Relaxed structures: Im-3m Ta(110) on I41/amd LuPO4(110)

7 cells of Ta(110) on 2 of LuPO4(110), with [1-1-3] along [1-1-1]; the film is strained by +4.0% and +0.4% in the plane and −2.5% along its normal. The learned potential PET-MAD placed the film on the substrate, for up to three pairs of terminations. DFT then relaxed up to 6 Å on each side of the interface, with the rest of the substrate held and the rest of the film rigid, and the same atoms of each slab alone.

The interface (Lu16O64P16Ta35), relaxed in r2SCAN+rVV10:
131
Lattice="5.5891 0 0 0.666 10.0357 0 0 0 43.2" pbc="T T F"
O 4.391 1.197 6.839
O 4.334 3.81 6.83
O 1.929 6.215 6.839
O 1.872 8.828 6.83
P 4.358 2.506 7.627
P 1.897 7.524 7.627
Lu 5.919 5.015 7.845
Lu 3.457 10.033 7.845
O 3.084 2.234 8.525
O 5.626 2.784 8.533
O 0.623 7.252 8.525
O 3.164 7.802 8.533
O 1.239 0.346 9.335
O 1.882 4.672 9.341
O 4.366 5.364 9.335
O 5.009 9.69 9.341
Lu 1.564 2.51 10.133
Lu 4.691 7.528 10.133
P 5.588 0 10.174
P 3.126 5.018 10.174
O 5.386 1.262 11.019
O 3.334 3.755 11.016
O 2.924 6.279 11.019
O 0.872 8.772 11.016
O 2.582 1.259 11.72
O 0.546 3.757 11.721
O 5.71 6.277 11.72
O 3.673 8.775 11.721
P 2.795 0 12.571
Lu 4.358 2.509 12.571
P 0.333 5.018 12.571
Lu 1.897 7.527 12.571
O 4.021 0.37 13.416
O 4.695 4.648 13.416
O 1.56 5.387 13.416
O 2.234 9.666 13.416
O 0.337 2.139 14.097
O 2.79 2.879 14.097
O 3.465 7.157 14.097
O 5.918 7.896 14.097
Lu 0 0 14.942
P 1.564 2.509 14.942
Lu 3.128 5.018 14.942
P 4.691 7.527 14.942
O 1.772 1.245 15.788
O 1.355 3.773 15.788
O 4.9 6.263 15.788
O 4.483 8.791 15.788
O 4.567 1.245 16.468
O 4.15 3.773 16.468
O 2.105 6.263 16.468
O 1.688 8.791 16.468
Lu 2.795 0 17.314
P 4.358 2.509 17.314
Lu 0.333 5.018 17.314
P 1.897 7.527 17.314
O 3.132 2.139 18.16
O 5.585 2.879 18.16
O 0.67 7.157 18.16
O 3.123 7.896 18.16
O 1.227 0.37 18.84
O 1.901 4.648 18.84
O 4.354 5.387 18.84
O 5.028 9.666 18.84
P 0 0 19.686
Lu 1.564 2.509 19.686
P 3.128 5.018 19.686
Lu 4.691 7.527 19.686
O 5.382 1.273 20.522
O 3.335 3.745 20.522
O 2.918 6.282 20.539
O 0.875 8.772 20.539
O 2.582 1.238 21.211
O 0.546 3.78 21.211
O 5.698 6.313 21.241
O 3.684 8.74 21.241
Lu 4.358 2.509 22.025
P 5.917 5.037 22.074
Lu 1.897 7.527 22.097
P 3.466 10.017 22.074
O 4.008 0.375 22.933
O 4.708 4.642 22.933
O 1.558 5.433 22.913
O 2.236 9.62 22.913
O 0.341 2.072 23.477
O 2.787 2.946 23.477
O 3.476 7.119 23.701
O 5.906 7.934 23.7
P 1.564 2.509 24.299
Lu 0.025 0.027 24.435
Lu 3.102 4.991 24.435
P 4.691 7.527 24.562
O 1.877 1.244 25.103
O 1.25 3.774 25.104
O 4.973 6.282 25.445
O 4.409 8.771 25.446
Ta 1.743 1.075 27.247
Ta 1.384 3.941 27.247
Ta 0.777 6.724 27.319
Ta 3.016 8.327 27.319
Ta 4.359 2.508 27.399
Ta 3.739 5.401 27.399
Ta 5.644 9.65 27.399
Ta 3.39 0.372 29.542
Ta 5.327 4.644 29.543
Ta 4.691 7.526 29.523
Ta 0.307 1.806 29.575
Ta 2.82 3.209 29.575
Ta 2.215 6.087 29.584
Ta 1.578 8.964 29.584
Ta 1.867 1.074 31.826
Ta 4.358 2.507 31.826
Ta 1.259 3.941 31.826
Ta 3.75 5.375 31.826
Ta 0.651 6.809 31.826
Ta 3.142 8.242 31.826
Ta 5.632 9.676 31.826
Ta 3.418 0.361 34.141
Ta 0.32 1.795 34.141
Ta 2.81 3.229 34.141
Ta 5.301 4.662 34.141
Ta 2.202 6.096 34.141
Ta 4.693 7.53 34.141
Ta 1.594 8.963 34.141
Ta 1.87 1.083 36.279
Ta 4.36 2.517 36.279
Ta 1.262 3.95 36.279
Ta 3.752 5.384 36.279
Ta 0.653 6.817 36.279
Ta 3.144 8.251 36.279
Ta 5.635 9.685 36.279

The strained slab of Im-3m Ta(110) alone (Ta35), relaxed in r2SCAN+rVV10:
35
Lattice="5.5891 0 0 0.666 10.0357 0 0 0 22.4" pbc="T T F"
Ta 1.87 1.059 6.746
Ta 4.361 2.492 6.746
Ta 1.262 3.926 6.746
Ta 3.752 5.359 6.746
Ta 0.653 6.793 6.746
Ta 3.144 8.227 6.747
Ta 5.635 9.661 6.746
Ta 3.419 0.342 8.914
Ta 0.321 1.775 8.915
Ta 2.811 3.209 8.914
Ta 5.302 4.643 8.915
Ta 2.203 6.076 8.914
Ta 4.694 7.51 8.915
Ta 1.595 8.944 8.915
Ta 1.869 1.057 11.2
Ta 4.36 2.491 11.2
Ta 1.261 3.925 11.2
Ta 3.752 5.358 11.2
Ta 0.653 6.792 11.2
Ta 3.143 8.226 11.2
Ta 5.634 9.659 11.2
Ta 3.42 0.345 13.514
Ta 0.322 1.778 13.514
Ta 2.812 3.212 13.514
Ta 5.303 4.646 13.514
Ta 2.204 6.079 13.514
Ta 4.694 7.513 13.514
Ta 1.596 8.947 13.514
Ta 1.872 1.066 15.652
Ta 4.362 2.5 15.652
Ta 1.264 3.933 15.652
Ta 3.754 5.367 15.652
Ta 0.655 6.801 15.652
Ta 3.146 8.235 15.652
Ta 5.636 9.668 15.652
